Relaxed structures from a DFT study of CH3C(CH)CH adsorbed on N-terminated ε-TaN(10-11)

They can include metastable forms and reference structures, such as a clean host or a free molecule. Learned potentials proposed many of the starting structures, and made any amorphous part.

A slab (C4H5N48Ta48), relaxed in rev-vdW-DF2 with the first 56 atoms held:
105
Lattice="10.7408 0 0 0 10.4199 0 0 0 25" pbc="T T F"
N 3.712 1.023 6
N 9.083 3.628 6
N 3.712 6.233 6
N 9.083 8.838 6
Ta 5.541 0 6.553
Ta 0.17 2.605 6.553
Ta 5.541 5.21 6.553
Ta 0.17 7.815 6.553
Ta 2.224 0 6.961
N 7.594 0.559 6.961
Ta 7.594 2.605 6.961
N 2.224 3.164 6.961
Ta 2.224 5.21 6.961
N 7.594 5.769 6.961
Ta 7.594 7.815 6.961
N 2.224 8.374 6.961
Ta 9.648 0 7.369
Ta 4.277 2.605 7.369
Ta 9.648 5.21 7.369
Ta 4.277 7.815 7.369
N 0.735 1.023 7.922
N 6.106 3.628 7.922
N 0.735 6.233 7.922
N 6.106 8.838 7.922
N 5.292 1.023 8.447
N 10.662 3.628 8.447
N 5.292 6.233 8.447
N 10.662 8.838 8.447
Ta 7.12 0 9
Ta 1.75 2.605 9
Ta 7.12 5.21 9
Ta 1.75 7.815 9
Ta 3.803 0 9.408
N 9.174 0.559 9.408
Ta 9.174 2.605 9.408
N 3.803 3.164 9.408
Ta 3.803 5.21 9.408
N 9.174 5.769 9.408
Ta 9.174 7.815 9.408
N 3.803 8.374 9.408
Ta 0.486 0 9.816
Ta 5.857 2.605 9.816
Ta 0.486 5.21 9.816
Ta 5.857 7.815 9.816
N 2.315 1.023 10.369
N 7.685 3.628 10.369
N 2.315 6.233 10.369
N 7.685 8.838 10.369
N 6.872 1.023 10.894
N 1.501 3.628 10.894
N 6.872 6.233 10.894
N 1.501 8.838 10.894
Ta 8.7 0 11.447
Ta 3.33 2.605 11.447
Ta 8.7 5.21 11.447
Ta 3.33 7.815 11.447
N 5.379 3.16 11.849
N 0.007 5.758 11.845
Ta 0.014 7.801 11.832
N 0.021 0.551 11.862
Ta 0.021 2.592 11.852
Ta 5.384 5.202 11.85
N 5.376 8.376 11.864
Ta 5.389 10.414 11.86
Ta 2.071 5.195 12.249
Ta 7.434 2.605 12.258
Ta 7.434 7.816 12.266
Ta 2.077 10.419 12.284
N 3.898 1.028 12.788
N 9.266 3.622 12.789
N 3.905 6.246 12.813
N 9.285 8.834 12.789
N 8.428 1.01 13.316
N 8.406 6.213 13.334
N 3.056 3.616 13.357
N 3.044 8.799 13.422
Ta 10.367 0.014 13.933
Ta 4.972 2.608 13.92
Ta 10.319 5.22 13.915
Ta 5.026 7.838 13.957
Ta 6.856 5.188 14.244
N 1.558 5.712 14.233
Ta 6.892 0.036 14.254
N 1.638 0.615 14.328
Ta 1.489 2.624 14.269
N 7 3.172 14.314
Ta 1.49 7.743 14.347
N 7.023 8.437 14.308
Ta 9.088 2.624 14.594
Ta 9.101 7.857 14.595
Ta 3.691 0.032 14.664
Ta 3.654 5.326 14.657
N 5.399 1.005 15.125
N 5.42 6.184 15.121
N 10.718 3.583 15.162
N 0 8.785 15.169
C 2.835 6.993 16.011
C 4.457 8.87 15.994
H 2.092 6.459 16.641
H 5.227 9.319 16.636
C 3.636 7.949 16.681
C 3.696 7.914 18.187
H 4.432 7.147 18.484
H 2.727 7.624 18.619
H 4.016 8.875 18.612

A slab (C4H5N48Ta48), relaxed in rev-vdW-DF2 with the first 56 atoms held:
105
Lattice="10.7408 0 0 0 10.4199 0 0 0 25" pbc="T T F"
N 3.712 1.023 6
N 9.083 3.628 6
N 3.712 6.233 6
N 9.083 8.838 6
Ta 5.541 0 6.553
Ta 0.17 2.605 6.553
Ta 5.541 5.21 6.553
Ta 0.17 7.815 6.553
Ta 2.224 0 6.961
N 7.594 0.559 6.961
Ta 7.594 2.605 6.961
N 2.224 3.164 6.961
Ta 2.224 5.21 6.961
N 7.594 5.769 6.961
Ta 7.594 7.815 6.961
N 2.224 8.374 6.961
Ta 9.648 0 7.369
Ta 4.277 2.605 7.369
Ta 9.648 5.21 7.369
Ta 4.277 7.815 7.369
N 0.735 1.023 7.922
N 6.106 3.628 7.922
N 0.735 6.233 7.922
N 6.106 8.838 7.922
N 5.292 1.023 8.447
N 10.662 3.628 8.447
N 5.292 6.233 8.447
N 10.662 8.838 8.447
Ta 7.12 0 9
Ta 1.75 2.605 9
Ta 7.12 5.21 9
Ta 1.75 7.815 9
Ta 3.803 0 9.408
N 9.174 0.559 9.408
Ta 9.174 2.605 9.408
N 3.803 3.164 9.408
Ta 3.803 5.21 9.408
N 9.174 5.769 9.408
Ta 9.174 7.815 9.408
N 3.803 8.374 9.408
Ta 0.486 0 9.816
Ta 5.857 2.605 9.816
Ta 0.486 5.21 9.816
Ta 5.857 7.815 9.816
N 2.315 1.023 10.369
N 7.685 3.628 10.369
N 2.315 6.233 10.369
N 7.685 8.838 10.369
N 6.872 1.023 10.894
N 1.501 3.628 10.894
N 6.872 6.233 10.894
N 1.501 8.838 10.894
Ta 8.7 0 11.447
Ta 3.33 2.605 11.447
Ta 8.7 5.21 11.447
Ta 3.33 7.815 11.447
Ta 0.025 2.579 11.845
N 0.008 5.774 11.847
Ta 5.382 10.416 11.838
N 0.009 0.539 11.852
N 5.385 3.172 11.86
Ta 5.388 5.21 11.85
Ta 0.006 7.808 11.866
N 5.384 8.376 11.854
Ta 7.439 2.615 12.275
Ta 2.062 5.203 12.256
Ta 7.441 7.818 12.284
Ta 2.063 10.416 12.259
N 3.902 1.027 12.792
N 9.289 3.609 12.802
N 3.899 6.233 12.784
N 9.242 8.835 12.811
N 8.408 1.003 13.322
N 3.055 3.606 13.325
N 3.023 8.812 13.331
N 8.451 6.188 13.366
Ta 4.987 2.645 13.939
Ta 4.963 7.853 13.935
Ta 10.33 10.4 13.922
Ta 10.381 5.159 13.955
Ta 1.518 2.564 14.245
Ta 6.847 0.022 14.252
N 1.627 0.561 14.307
N 7.022 3.243 14.347
N 1.66 5.798 14.29
Ta 1.468 7.829 14.266
N 6.939 8.459 14.263
Ta 6.885 5.272 14.405
Ta 3.72 0.045 14.591
Ta 9.102 2.586 14.604
Ta 3.714 5.249 14.591
Ta 9.026 7.737 14.711
N 10.735 8.818 15.133
N 5.357 0.991 15.161
N 0.026 3.464 15.161
N 5.264 6.254 15.177
C 10.145 6.13 15.898
C 7.771 6.479 16.14
H 0.374 6.27 16.399
C 9.043 6.353 16.744
H 6.968 6.868 16.776
C 9.261 6.672 18.205
H 10.115 7.352 18.342
H 9.494 5.741 18.747
H 8.368 7.119 18.662

A slab (C4H5N48Ta48), relaxed in rev-vdW-DF2 with the first 56 atoms held:
105
Lattice="10.7408 0 0 0 10.4199 0 0 0 25" pbc="T T F"
N 3.712 1.023 6
N 9.083 3.628 6
N 3.712 6.233 6
N 9.083 8.838 6
Ta 5.541 0 6.553
Ta 0.17 2.605 6.553
Ta 5.541 5.21 6.553
Ta 0.17 7.815 6.553
Ta 2.224 0 6.961
N 7.594 0.559 6.961
Ta 7.594 2.605 6.961
N 2.224 3.164 6.961
Ta 2.224 5.21 6.961
N 7.594 5.769 6.961
Ta 7.594 7.815 6.961
N 2.224 8.374 6.961
Ta 9.648 0 7.369
Ta 4.277 2.605 7.369
Ta 9.648 5.21 7.369
Ta 4.277 7.815 7.369
N 0.735 1.023 7.922
N 6.106 3.628 7.922
N 0.735 6.233 7.922
N 6.106 8.838 7.922
N 5.292 1.023 8.447
N 10.662 3.628 8.447
N 5.292 6.233 8.447
N 10.662 8.838 8.447
Ta 7.12 0 9
Ta 1.75 2.605 9
Ta 7.12 5.21 9
Ta 1.75 7.815 9
Ta 3.803 0 9.408
N 9.174 0.559 9.408
Ta 9.174 2.605 9.408
N 3.803 3.164 9.408
Ta 3.803 5.21 9.408
N 9.174 5.769 9.408
Ta 9.174 7.815 9.408
N 3.803 8.374 9.408
Ta 0.486 0 9.816
Ta 5.857 2.605 9.816
Ta 0.486 5.21 9.816
Ta 5.857 7.815 9.816
N 2.315 1.023 10.369
N 7.685 3.628 10.369
N 2.315 6.233 10.369
N 7.685 8.838 10.369
N 6.872 1.023 10.894
N 1.501 3.628 10.894
N 6.872 6.233 10.894
N 1.501 8.838 10.894
Ta 8.7 0 11.447
Ta 3.33 2.605 11.447
Ta 8.7 5.21 11.447
Ta 3.33 7.815 11.447
N 0.009 0.555 11.849
N 5.377 3.154 11.845
Ta 5.384 5.196 11.832
Ta 0.014 2.597 11.85
N 0.006 5.771 11.864
Ta 0.018 7.809 11.86
N 5.392 8.366 11.862
Ta 5.392 10.407 11.852
Ta 7.441 2.59 12.249
Ta 2.064 0 12.258
Ta 2.064 5.211 12.266
Ta 7.448 7.814 12.283
N 3.896 1.017 12.789
N 9.275 3.641 12.813
N 3.915 6.229 12.789
N 9.268 8.843 12.788
N 3.035 3.607 13.334
N 3.058 8.824 13.316
N 8.426 1.011 13.357
N 8.414 6.194 13.421
Ta 10.342 0.003 13.92
Ta 4.949 2.615 13.915
Ta 4.996 7.829 13.933
Ta 10.396 5.233 13.957
Ta 1.485 2.583 14.245
N 6.929 3.107 14.233
Ta 6.859 0.019 14.27
N 1.63 0.567 14.314
Ta 6.86 5.138 14.347
N 1.653 5.832 14.308
Ta 1.521 7.851 14.254
N 7.009 8.43 14.328
Ta 3.717 0.02 14.594
Ta 3.731 5.251 14.595
Ta 9.024 2.721 14.658
Ta 9.061 7.847 14.664
N 0.049 3.58 15.122
N 0.029 8.82 15.125
N 5.348 0.978 15.162
N 5.37 6.18 15.169
C 8.205 4.386 16.012
C 9.826 6.264 15.993
H 7.461 3.855 16.642
H 10.595 6.715 16.637
C 9.002 5.346 16.681
C 9.051 5.322 18.188
H 9.781 4.553 18.496
H 8.078 5.04 18.614
H 9.373 6.284 18.608

A slab (C4H5N48Ta48), relaxed in rev-vdW-DF2 with the first 56 atoms held:
105
Lattice="10.7408 0 0 0 10.4199 0 0 0 25" pbc="T T F"
N 3.712 1.023 6
N 9.083 3.628 6
N 3.712 6.233 6
N 9.083 8.838 6
Ta 5.541 0 6.553
Ta 0.17 2.605 6.553
Ta 5.541 5.21 6.553
Ta 0.17 7.815 6.553
Ta 2.224 0 6.961
N 7.594 0.559 6.961
Ta 7.594 2.605 6.961
N 2.224 3.164 6.961
Ta 2.224 5.21 6.961
N 7.594 5.769 6.961
Ta 7.594 7.815 6.961
N 2.224 8.374 6.961
Ta 9.648 0 7.369
Ta 4.277 2.605 7.369
Ta 9.648 5.21 7.369
Ta 4.277 7.815 7.369
N 0.735 1.023 7.922
N 6.106 3.628 7.922
N 0.735 6.233 7.922
N 6.106 8.838 7.922
N 5.292 1.023 8.447
N 10.662 3.628 8.447
N 5.292 6.233 8.447
N 10.662 8.838 8.447
Ta 7.12 0 9
Ta 1.75 2.605 9
Ta 7.12 5.21 9
Ta 1.75 7.815 9
Ta 3.803 0 9.408
N 9.174 0.559 9.408
Ta 9.174 2.605 9.408
N 3.803 3.164 9.408
Ta 3.803 5.21 9.408
N 9.174 5.769 9.408
Ta 9.174 7.815 9.408
N 3.803 8.374 9.408
Ta 0.486 0 9.816
Ta 5.857 2.605 9.816
Ta 0.486 5.21 9.816
Ta 5.857 7.815 9.816
N 2.315 1.023 10.369
N 7.685 3.628 10.369
N 2.315 6.233 10.369
N 7.685 8.838 10.369
N 6.872 1.023 10.894
N 1.501 3.628 10.894
N 6.872 6.233 10.894
N 1.501 8.838 10.894
Ta 8.7 0 11.447
Ta 3.33 2.605 11.447
Ta 8.7 5.21 11.447
Ta 3.33 7.815 11.447
N 5.387 3.166 11.842
Ta 0.02 7.802 11.846
N 0.009 0.559 11.859
Ta 0.019 2.599 11.863
Ta 5.383 5.207 11.861
N 0.014 5.761 11.859
N 5.379 8.36 11.871
Ta 5.395 10.405 11.87
Ta 2.066 0.002 12.267
Ta 7.433 2.603 12.278
Ta 2.067 5.222 12.258
Ta 7.44 7.811 12.262
N 3.91 1.026 12.79
N 9.278 3.628 12.809
N 3.885 6.236 12.815
N 9.274 8.834 12.788
N 3.038 3.602 13.274
N 8.417 6.215 13.329
N 8.399 0.982 13.354
N 3.047 8.82 13.364
Ta 10.33 0.027 13.929
Ta 4.945 2.627 13.888
Ta 10.357 5.214 13.948
Ta 4.973 7.797 13.951
N 1.624 0.586 14.323
N 6.991 3.204 14.324
Ta 6.875 5.211 14.267
N 1.621 5.801 14.308
Ta 1.477 7.814 14.264
N 6.999 8.396 14.309
Ta 6.865 10.389 14.286
Ta 1.577 2.613 14.357
Ta 3.662 0.028 14.6
Ta 9.124 2.636 14.61
Ta 3.649 5.13 14.644
Ta 9.093 7.846 14.589
N 5.362 6.126 15.15
N 0.012 3.586 15.194
N 0.002 8.794 15.155
N 5.395 1.088 15.291
C 3.56 3.271 15.82
C 4.61 1.071 16.46
H 3.502 4.194 16.528
C 3.667 2.094 16.681
H 4.816 0.327 17.238
H 1.743 2.117 17.673
C 2.813 2.03 17.92
H 2.966 1.097 18.478
H 3.054 2.881 18.579

A slab (C4H5N48Ta48), relaxed in rev-vdW-DF2 with the first 56 atoms held:
105
Lattice="10.7408 0 0 0 10.4199 0 0 0 25" pbc="T T F"
N 3.712 1.023 6
N 9.083 3.628 6
N 3.712 6.233 6
N 9.083 8.838 6
Ta 5.541 0 6.553
Ta 0.17 2.605 6.553
Ta 5.541 5.21 6.553
Ta 0.17 7.815 6.553
Ta 2.224 0 6.961
N 7.594 0.559 6.961
Ta 7.594 2.605 6.961
N 2.224 3.164 6.961
Ta 2.224 5.21 6.961
N 7.594 5.769 6.961
Ta 7.594 7.815 6.961
N 2.224 8.374 6.961
Ta 9.648 0 7.369
Ta 4.277 2.605 7.369
Ta 9.648 5.21 7.369
Ta 4.277 7.815 7.369
N 0.735 1.023 7.922
N 6.106 3.628 7.922
N 0.735 6.233 7.922
N 6.106 8.838 7.922
N 5.292 1.023 8.447
N 10.662 3.628 8.447
N 5.292 6.233 8.447
N 10.662 8.838 8.447
Ta 7.12 0 9
Ta 1.75 2.605 9
Ta 7.12 5.21 9
Ta 1.75 7.815 9
Ta 3.803 0 9.408
N 9.174 0.559 9.408
Ta 9.174 2.605 9.408
N 3.803 3.164 9.408
Ta 3.803 5.21 9.408
N 9.174 5.769 9.408
Ta 9.174 7.815 9.408
N 3.803 8.374 9.408
Ta 0.486 0 9.816
Ta 5.857 2.605 9.816
Ta 0.486 5.21 9.816
Ta 5.857 7.815 9.816
N 2.315 1.023 10.369
N 7.685 3.628 10.369
N 2.315 6.233 10.369
N 7.685 8.838 10.369
N 6.872 1.023 10.894
N 1.501 3.628 10.894
N 6.872 6.233 10.894
N 1.501 8.838 10.894
Ta 8.7 0 11.447
Ta 3.33 2.605 11.447
Ta 8.7 5.21 11.447
Ta 3.33 7.815 11.447
N 5.384 8.37 11.847
Ta 5.389 10.408 11.848
N 0.008 0.543 11.856
Ta 0.025 2.584 11.851
N 5.374 3.164 11.864
Ta 5.392 5.203 11.862
N 0.013 5.76 11.856
Ta 0.018 7.798 11.85
Ta 2.063 0.002 12.265
Ta 7.438 2.597 12.259
Ta 2.071 5.215 12.27
Ta 7.43 7.813 12.27
N 3.913 1.032 12.803
N 9.282 3.621 12.786
N 3.906 6.256 12.801
N 9.27 8.828 12.793
N 8.418 0.995 13.331
N 8.393 6.189 13.342
N 3.031 8.829 13.319
N 3.047 3.6 13.413
Ta 10.344 0.005 13.937
Ta 4.989 2.614 13.948
Ta 10.336 5.225 13.927
Ta 4.947 7.886 13.923
N 1.626 0.577 14.323
Ta 1.461 2.579 14.261
N 7.032 3.17 14.293
Ta 6.892 5.183 14.29
N 1.597 5.805 14.318
Ta 1.496 7.821 14.272
N 6.999 8.398 14.327
Ta 6.876 10.411 14.274
Ta 3.735 0.011 14.591
Ta 9.101 2.635 14.588
Ta 3.624 5.263 14.624
Ta 9.092 7.839 14.595
N 5.382 0.957 15.163
N 10.733 3.587 15.162
N 10.736 8.785 15.162
N 5.316 6.353 15.258
C 4.672 3.952 16.002
C 6.1 5.885 16.32
H 4.406 2.968 16.426
C 5.782 4.553 16.689
H 6.709 6.564 16.925
H 6.909 2.859 17.363
C 6.548 3.828 17.752
H 7.405 4.41 18.119
H 5.893 3.595 18.606
